Relaxed structures from a DFT study of the etch step (*Ge)(*GeH)2GeCl + HCl(g) → (*Ge)(*GeH)GeCl2 + *GeH2 (HCl breaking the Ge-Ge chain bond) on Ge(110), with one H on each top Ge atom

They can include metastable forms, forms that only their symmetry keeps from distorting, and reference structures, such as a clean host or a free molecule. Many lattices were held, and may come from another functional. Learned potentials proposed many of the starting structures, and made any amorphous part.

A slab (2 Cl, 60 Ge and 24 H atoms), relaxed in r2SCAN+rVV10 with the first 24 atoms held:
86
Lattice="11.9997 0 0 0 11.3135 0 0 0 25" pbc="T T F"
H 2 0.518 6
H 6 0.518 6
H 10 0.518 6
H 0 3.724 6
H 4 3.724 6
H 8 3.724 6
H 2 6.175 6
H 6 6.175 6
H 10 6.175 6
H 0 9.381 6
H 4 9.381 6
H 8 9.381 6
Ge 2 1.414 7.253
Ge 6 1.414 7.253
Ge 10 1.414 7.253
Ge 0 2.828 7.253
Ge 4 2.828 7.253
Ge 8 2.828 7.253
Ge 2 7.071 7.253
Ge 6 7.071 7.253
Ge 10 7.071 7.253
Ge 0 8.485 7.253
Ge 4 8.485 7.253
Ge 8 8.485 7.253
Ge 2.014 0.005 9.233
Ge 7.986 4.231 9.235
Ge 11.995 4.238 9.23
Ge 2.001 5.647 9.229
Ge 5.994 5.66 9.238
Ge 9.991 5.656 9.234
Ge 0.019 9.916 9.222
Ge 4.008 9.906 9.246
Ge 7.987 9.91 9.236
Ge 10 11.297 9.225
Ge 6.001 0.019 9.285
Ge 4.005 4.229 9.252
Ge 9.99 1.377 11.222
Ge 8.005 2.805 11.224
Ge 11.988 2.788 11.194
Ge 2.007 7.069 11.212
Ge 5.982 7.087 11.225
Ge 10.012 7.16 11.163
Ge 0.026 8.524 11.217
Ge 7.976 8.519 11.243
Ge 2.001 1.381 11.254
Ge 3.997 2.801 11.257
Ge 3.986 8.503 11.252
Ge 5.988 1.384 11.366
Ge 11.977 4.273 13.107
Ge 8.109 4.374 13.072
Ge 10.067 5.779 13.127
Ge 4.037 4.207 13.247
Ge 2.006 5.597 13.157
Ge 6.034 5.635 13.179
Ge 9.973 11.31 13.246
Ge 1.975 -0.001 13.287
Ge 3.931 9.807 13.34
Ge 7.987 9.868 13.303
Ge 11.981 9.894 13.251
Ge 5.938 11.215 13.409
H 6.8 2.378 14.781
Ge 11.927 2.935 15.1
Ge 8.161 3.068 15.068
Ge 1.857 1.507 15.211
Ge 9.989 1.498 15.165
Ge 1.931 6.927 15.164
Ge 6.025 6.97 15.191
Ge 10.018 7.06 15.198
Ge 3.956 8.226 15.231
Ge 0.019 8.433 15.208
Ge 3.883 2.87 15.305
Ge 7.994 8.401 15.251
Ge 5.517 1.055 15.637
H 7.987 3.899 16.341
H 11.917 3.843 16.353
H 1.859 5.998 16.399
H 6.054 6.025 16.418
H 10.045 6.068 16.386
H 1.611 0.677 16.481
H 10.013 0.683 16.472
H 3.857 3.8 16.533
H 0.08 9.317 16.477
H 7.976 9.29 16.515
H 3.914 8.904 16.599
Cl 4.19 11.237 17.022
Cl 7.122 0.99 17.158
